Relaxed crystal structures

Sb8Se3 (R-3m), relaxed in r2SCAN:
{"group": "R-3m", "cell": {"a": 4.21, "c": 65.253}, "sites": [["Sb", "6c", 0, 0, 0.0912], ["Sb", "6c", 0, 0, 0.1786], ["Sb", "6c", 0, 0, 0.3607], ["Sb", "6c", 0, 0, 0.4485], ["Se", "3a", 0, 0, 0], ["Se", "6c", 0, 0, 0.2834]]}
